Relaxed structures from a DFT study of Cl at the coincidence interface of Cu(111) with Si-terminated 3C-SiC(111)

They can include metastable forms and reference structures, such as a clean host or a free molecule. Learned potentials proposed many of the starting structures, and made any amorphous part.

A slab (C36ClCu91Si36, net moment 6.5 μB), relaxed in r2SCAN with the first 31 atoms held:
164
Lattice="8.8487 2.1895 0 -6.3205 6.5684 0 0 0 35.41" pbc="T T F"
Si -2.102 2.193 14.074
Si 0.854 2.906 14.081
Si 3.801 3.646 14.077
Si -4.214 4.379 14.081
Si -1.255 5.105 14.096
Si 1.691 5.828 14.074
Si -6.311 6.565 14.053
Si -3.354 7.295 14.074
Si -0.404 8.031 14.081
C 4.23 1.941 14.643
C 2.111 4.127 14.643
C 5.064 4.869 14.643
C 1.278 1.195 14.693
C 7.186 2.686 14.693
C -0.829 3.401 14.708
C -2.944 5.589 14.708
C 0.008 6.327 14.708
C 2.941 7.057 14.693
Cu -1.25 2.238 16.516
Cu -0.014 4.308 16.505
Cu -2.566 4.429 16.505
Cu -3.741 6.535 16.516
Cu 1.226 6.544 16.516
Cu -6.311 6.565 16.517
Cu -1.185 6.579 16.505
Cu 1.317 2.078 16.568
Cu 3.895 2.175 16.596
Cu 6.401 2.278 16.568
Cu 2.481 4.3 16.596
Cu 5.029 4.463 16.596
Cu 3.686 6.581 16.568
Si -2.098 2.188 6.505
Si 0.852 2.918 6.505
Si 3.802 3.646 6.502
Si -4.202 4.375 6.505
Si -1.254 5.105 6.5
Si 1.694 5.833 6.505
Si -6.311 6.565 6.501
Si -3.359 7.295 6.505
Si -0.413 8.023 6.505
C 1.274 1.213 7.108
C 4.224 1.943 7.117
C 7.172 2.673 7.109
C -0.834 3.403 7.113
C 2.116 4.132 7.117
C 5.066 4.862 7.117
C -2.939 5.592 7.113
C 0.009 6.321 7.113
C 2.959 7.051 7.109
Si 1.274 1.213 9.018
Si 4.224 1.943 9.024
Si 7.172 2.673 9.018
Si -0.834 3.403 9.022
Si 2.116 4.132 9.024
Si 5.065 4.863 9.024
Si -2.939 5.593 9.022
Si 0.009 6.32 9.022
Si 2.959 7.051 9.018
C -0.412 1.699 9.636
C 2.537 2.427 9.642
C 5.489 3.159 9.643
C -2.519 3.891 9.646
C 0.429 4.618 9.646
C 3.379 5.35 9.642
C -4.626 6.079 9.636
C -1.674 6.807 9.647
C 1.274 7.538 9.636
Si -0.412 1.7 11.538
Si 2.538 2.428 11.546
Si 5.488 3.161 11.547
Si 3.378 5.349 11.546
Si -4.625 6.078 11.538
Si 1.272 7.538 11.538
Si -2.521 3.892 11.552
Si 0.429 4.616 11.552
Si -1.673 6.808 11.552
C -2.092 2.188 12.164
C 0.85 2.909 12.166
C 3.801 3.646 12.157
C -4.209 4.381 12.166
C -1.255 5.105 12.182
C 1.69 5.839 12.164
C -6.311 6.565 12.154
C -3.363 7.289 12.163
C -0.405 8.026 12.166
Cu -0.008 1.45 18.613
Cu 2.553 1.457 18.621
Cu 5.098 1.454 18.612
Cu -1.278 3.648 18.586
Cu 1.256 3.617 18.613
Cu 3.803 3.643 18.628
Cu 6.319 3.659 18.621
Cu 0.019 5.814 18.588
Cu 2.531 5.817 18.621
Cu -5.044 5.852 18.611
Cu -2.505 5.853 18.587
Cu 5.052 5.862 18.614
Cu 1.288 8.011 18.613
Cu 1.268 0.722 20.682
Cu -2.523 2.915 20.677
Cu -0.004 2.907 20.673
Cu 2.533 2.909 20.686
Cu 5.069 2.907 20.689
Cu 7.591 2.907 20.681
Cu -3.783 5.11 20.672
Cu -1.257 5.101 20.659
Cu 1.268 5.093 20.674
Cu 3.8 5.103 20.687
Cu -2.514 7.291 20.673
Cu 0.016 7.284 20.675
Cu 2.538 7.289 20.682
Cu -1.262 2.174 22.745
Cu 1.262 2.175 22.739
Cu 3.797 2.177 22.739
Cu 6.328 2.177 22.748
Cu -2.524 4.37 22.734
Cu -0.001 4.363 22.735
Cu 2.53 4.366 22.739
Cu 5.062 4.367 22.738
Cu -3.786 6.558 22.737
Cu -1.259 6.554 22.734
Cu 1.268 6.552 22.738
Cu 3.797 6.559 22.741
Cu 2.528 8.743 22.751
Cu 0.007 1.441 24.813
Cu 2.531 1.444 24.803
Cu 5.054 1.442 24.803
Cu -1.268 3.639 24.802
Cu 1.261 3.635 24.799
Cu 3.793 3.635 24.799
Cu 6.318 3.646 24.814
Cu -5.051 5.826 24.804
Cu -2.527 5.826 24.806
Cu -0.004 5.823 24.804
Cu 2.528 5.827 24.801
Cu 5.057 5.83 24.803
Cu 1.255 8.006 24.814
Cu -0.011 2.9 26.847
Cu 2.522 2.897 26.849
Cu 5.053 2.894 26.847
Cu 7.579 2.897 26.843
Cu 1.261 5.091 26.85
Cu 3.791 5.087 26.849
Cu 2.528 7.282 26.848
Cu 1.277 0.701 26.885
Cu -2.532 2.921 26.887
Cu -3.787 5.093 26.879
Cu -1.275 5.093 26.881
Cu -2.533 7.268 26.88
Cu -0.024 7.265 26.888
Cu -1.258 2.151 28.892
Cu 1.252 2.179 28.894
Cu 3.785 2.204 28.874
Cu 6.321 2.183 28.892
Cu 0.029 4.34 28.874
Cu 5.046 4.345 28.895
Cu 2.524 4.356 28.898
Cu 1.272 6.546 28.894
Cu 3.756 6.524 28.872
Cu 2.504 8.733 28.891
Cu -2.532 4.301 28.959
Cu -3.848 6.573 28.956
Cu -1.223 6.574 28.962
Cl -2.54 5.817 30.771

A slab (C36ClCu90Si36, net moment 5.5 μB), relaxed in r2SCAN with the first 31 atoms held:
163
Lattice="8.8487 2.1895 0 -6.3205 6.5684 0 0 0 35.41" pbc="T T F"
Si -2.102 2.193 14.074
Si 0.854 2.906 14.081
Si 3.801 3.646 14.077
Si -4.214 4.379 14.081
Si -1.255 5.105 14.096
Si 1.691 5.828 14.074
Si -6.311 6.565 14.053
Si -3.354 7.295 14.074
Si -0.404 8.031 14.081
C 4.23 1.941 14.643
C 2.111 4.127 14.643
C 5.064 4.869 14.643
C 1.278 1.195 14.693
C 7.186 2.686 14.693
C -0.829 3.401 14.708
C -2.944 5.589 14.708
C 0.008 6.327 14.708
C 2.941 7.057 14.693
Cu -1.25 2.238 16.516
Cu -0.014 4.308 16.505
Cu -2.566 4.429 16.505
Cu -3.741 6.535 16.516
Cu 1.226 6.544 16.516
Cu -6.311 6.565 16.517
Cu -1.185 6.579 16.505
Cu 1.317 2.078 16.568
Cu 3.895 2.175 16.596
Cu 6.401 2.278 16.568
Cu 2.481 4.3 16.596
Cu 5.029 4.463 16.596
Cu 3.686 6.581 16.568
Cl -6.313 6.564 4.417
Si -2.101 2.188 6.509
Si 0.852 2.919 6.509
Si 3.801 3.646 6.495
Si -4.202 4.373 6.509
Si -1.255 5.105 6.491
Si 1.694 5.831 6.51
Si -6.312 6.564 6.495
Si -3.359 7.296 6.509
Si -0.416 8.024 6.511
C 1.265 1.205 7.104
C 4.222 1.944 7.12
C 7.183 2.669 7.105
C -0.834 3.403 7.111
C 2.117 4.131 7.12
C 5.064 4.861 7.12
C -2.94 5.592 7.111
C 0.009 6.32 7.11
C 2.956 7.062 7.105
Si 1.273 1.212 9.015
Si 4.223 1.943 9.025
Si 7.173 2.672 9.015
Si -0.835 3.403 9.023
Si 2.116 4.131 9.025
Si 5.065 4.862 9.025
Si -2.94 5.592 9.022
Si 0.009 6.321 9.023
Si 2.958 7.052 9.015
C -0.412 1.699 9.637
C 2.535 2.426 9.64
C 5.491 3.159 9.64
C -2.519 3.891 9.646
C 0.429 4.618 9.646
C 3.378 5.352 9.64
C -4.626 6.078 9.636
C -1.675 6.807 9.645
C 1.273 7.538 9.636
Si -0.412 1.7 11.538
Si 2.538 2.427 11.546
Si 5.488 3.161 11.546
Si 3.378 5.349 11.546
Si -4.625 6.078 11.538
Si 1.272 7.538 11.538
Si -2.521 3.892 11.553
Si 0.429 4.616 11.553
Si -1.673 6.808 11.553
C -2.092 2.188 12.163
C 0.85 2.909 12.165
C 3.801 3.646 12.154
C -4.209 4.381 12.166
C -1.255 5.105 12.181
C 1.69 5.839 12.163
C -6.311 6.565 12.154
C -3.363 7.289 12.163
C -0.405 8.026 12.165
Cu -0.008 1.45 18.612
Cu 2.555 1.457 18.621
Cu 5.098 1.453 18.613
Cu -1.278 3.648 18.587
Cu 1.257 3.617 18.612
Cu 3.802 3.644 18.629
Cu 6.32 3.658 18.622
Cu 0.02 5.812 18.586
Cu 2.532 5.816 18.621
Cu -5.042 5.852 18.612
Cu -2.504 5.853 18.586
Cu 5.052 5.862 18.614
Cu 1.288 8.01 18.613
Cu 1.269 0.722 20.681
Cu -2.524 2.914 20.675
Cu -0.003 2.905 20.671
Cu 2.532 2.908 20.687
Cu 5.068 2.906 20.689
Cu 7.593 2.904 20.682
Cu -3.782 5.11 20.672
Cu -1.256 5.099 20.659
Cu 1.27 5.092 20.674
Cu 3.802 5.101 20.689
Cu -2.514 7.29 20.674
Cu 0.017 7.28 20.672
Cu 2.541 7.288 20.681
Cu -1.262 2.173 22.739
Cu 1.262 2.176 22.742
Cu 3.796 2.175 22.741
Cu 6.33 2.17 22.742
Cu -2.522 4.367 22.733
Cu 0.002 4.365 22.731
Cu 2.532 4.367 22.741
Cu 5.064 4.364 22.741
Cu -3.788 6.557 22.739
Cu -1.257 6.554 22.732
Cu 1.272 6.554 22.738
Cu 3.801 6.559 22.742
Cu 2.533 8.743 22.752
Cu 0 1.442 24.815
Cu 2.522 1.442 24.801
Cu 5.056 1.442 24.802
Cu -1.261 3.633 24.796
Cu 1.264 3.636 24.801
Cu 3.794 3.634 24.801
Cu 6.328 3.627 24.802
Cu -5.055 5.825 24.815
Cu -2.528 5.823 24.796
Cu 0.002 5.826 24.798
Cu 2.532 5.831 24.804
Cu 5.061 5.823 24.801
Cu 1.269 8.012 24.816
Cu -2.529 2.893 26.847
Cu -1.265 5.086 26.846
Cu 1.266 5.089 26.848
Cu -2.534 7.276 26.847
Cu 1.242 0.698 26.895
Cu -0.001 2.89 26.858
Cu 2.528 2.893 26.851
Cu 5.057 2.9 26.852
Cu 7.601 2.884 26.897
Cu -3.8 5.089 26.858
Cu 3.788 5.087 26.852
Cu 0.004 7.28 26.86
Cu 2.529 7.299 26.898
Cu -1.277 2.189 28.87
Cu 1.273 2.19 28.871
Cu 3.782 2.166 28.899
Cu 6.294 2.164 28.873
Cu 5.06 4.348 28.9
Cu -2.532 4.361 28.898
Cu -0.004 4.351 28.898
Cu 2.531 4.364 28.9
Cu -3.77 6.544 28.868
Cu -1.259 6.545 28.898
Cu 1.249 6.525 28.871
Cu 3.805 6.524 28.873

A slab (C36ClCu91Si36, net moment 6.5 μB), relaxed in r2SCAN with the first 31 atoms held:
164
Lattice="8.8487 2.1895 0 -6.3205 6.5684 0 0 0 35.41" pbc="T T F"
Si -2.102 2.193 14.074
Si 0.854 2.906 14.081
Si 3.801 3.646 14.077
Si -4.214 4.379 14.081
Si -1.255 5.105 14.096
Si 1.691 5.828 14.074
Si -6.311 6.565 14.053
Si -3.354 7.295 14.074
Si -0.404 8.031 14.081
C 4.23 1.941 14.643
C 2.111 4.127 14.643
C 5.064 4.869 14.643
C 1.278 1.195 14.693
C 7.186 2.686 14.693
C -0.829 3.401 14.708
C -2.944 5.589 14.708
C 0.008 6.327 14.708
C 2.941 7.057 14.693
Cu -1.25 2.238 16.516
Cu -0.014 4.308 16.505
Cu -2.566 4.429 16.505
Cu -3.741 6.535 16.516
Cu 1.226 6.544 16.516
Cu -6.311 6.565 16.517
Cu -1.185 6.579 16.505
Cu 1.317 2.078 16.568
Cu 3.895 2.175 16.596
Cu 6.401 2.278 16.568
Cu 2.481 4.3 16.596
Cu 5.029 4.463 16.596
Cu 3.686 6.581 16.568
Si -2.099 2.188 6.505
Si 0.852 2.918 6.505
Si 3.802 3.646 6.503
Si -4.202 4.375 6.505
Si -1.254 5.105 6.5
Si 1.694 5.833 6.505
Si -6.311 6.565 6.502
Si -3.359 7.295 6.505
Si -0.413 8.023 6.505
C 1.274 1.213 7.109
C 4.224 1.943 7.118
C 7.172 2.673 7.109
C -0.834 3.403 7.113
C 2.116 4.132 7.118
C 5.066 4.862 7.118
C -2.939 5.592 7.113
C 0.009 6.321 7.114
C 2.959 7.051 7.109
Si 1.274 1.214 9.018
Si 4.224 1.943 9.024
Si 7.172 2.673 9.018
Si -0.834 3.403 9.023
Si 2.116 4.132 9.024
Si 5.065 4.863 9.024
Si -2.939 5.593 9.023
Si 0.009 6.321 9.023
Si 2.959 7.051 9.018
C -0.412 1.699 9.636
C 2.537 2.427 9.642
C 5.489 3.159 9.643
C -2.519 3.891 9.647
C 0.429 4.618 9.647
C 3.379 5.35 9.643
C -4.626 6.079 9.636
C -1.674 6.807 9.647
C 1.274 7.538 9.636
Si -0.412 1.7 11.538
Si 2.538 2.428 11.547
Si 5.488 3.161 11.547
Si 3.378 5.349 11.547
Si -4.625 6.078 11.538
Si 1.272 7.538 11.538
Si -2.52 3.892 11.552
Si 0.429 4.616 11.552
Si -1.673 6.808 11.552
C -2.092 2.188 12.164
C 0.85 2.909 12.166
C 3.801 3.646 12.157
C -4.209 4.381 12.166
C -1.255 5.105 12.182
C 1.69 5.839 12.164
C -6.311 6.565 12.154
C -3.363 7.289 12.164
C -0.405 8.026 12.166
Cu -0.008 1.45 18.611
Cu 2.554 1.457 18.621
Cu 5.098 1.454 18.613
Cu -1.278 3.648 18.587
Cu 1.256 3.617 18.613
Cu 3.802 3.644 18.627
Cu 6.32 3.659 18.621
Cu 0.019 5.813 18.587
Cu 2.531 5.817 18.622
Cu -5.044 5.852 18.611
Cu -2.506 5.854 18.587
Cu 5.05 5.863 18.614
Cu 1.287 8.012 18.612
Cu 1.269 0.722 20.68
Cu -2.525 2.916 20.677
Cu -0.004 2.906 20.673
Cu 2.532 2.909 20.685
Cu 5.067 2.908 20.686
Cu 7.593 2.908 20.681
Cu -3.785 5.111 20.675
Cu -1.258 5.101 20.657
Cu 1.267 5.093 20.675
Cu 3.8 5.103 20.686
Cu -2.514 7.291 20.675
Cu 0.016 7.283 20.674
Cu 2.537 7.29 20.681
Cu -1.264 2.177 22.74
Cu 1.265 2.174 22.741
Cu 3.796 2.176 22.738
Cu 6.327 2.176 22.74
Cu -2.524 4.371 22.735
Cu -0.003 4.364 22.735
Cu 2.529 4.366 22.738
Cu 5.06 4.367 22.738
Cu -3.787 6.558 22.741
Cu -1.258 6.553 22.735
Cu 1.267 6.552 22.741
Cu 3.794 6.557 22.74
Cu 2.532 8.744 22.751
Cu 2.534 1.444 24.806
Cu 5.057 1.443 24.801
Cu 0 1.453 24.805
Cu -1.267 3.638 24.808
Cu 1.26 3.636 24.8
Cu 3.791 3.636 24.798
Cu 6.318 3.642 24.806
Cu -5.051 5.82 24.805
Cu -2.525 5.825 24.808
Cu -0.002 5.821 24.809
Cu 2.522 5.82 24.807
Cu 5.057 5.827 24.8
Cu 1.256 8.011 24.806
Cu 1.258 0.71 26.842
Cu 2.526 2.897 26.847
Cu 5.051 2.901 26.847
Cu 7.578 2.897 26.843
Cu 3.786 5.087 26.847
Cu 2.525 7.278 26.843
Cu -2.531 2.913 26.878
Cu -0.007 2.915 26.876
Cu -3.781 5.081 26.876
Cu -1.268 5.087 26.89
Cu 1.246 5.082 26.88
Cu -2.521 7.268 26.879
Cu -0.018 7.267 26.877
Cu -1.268 2.13 28.879
Cu 1.269 2.159 28.889
Cu 3.784 2.18 28.89
Cu 6.316 2.179 28.89
Cu 5.04 4.346 28.89
Cu 2.537 4.351 28.89
Cu 3.775 6.54 28.888
Cu -3.831 6.562 28.878
Cu 1.29 6.566 28.88
Cu 2.522 8.735 28.889
Cu -2.572 4.334 28.959
Cu 0.033 4.334 28.961
Cu -1.268 6.589 28.961
Cl -1.272 5.082 30.79
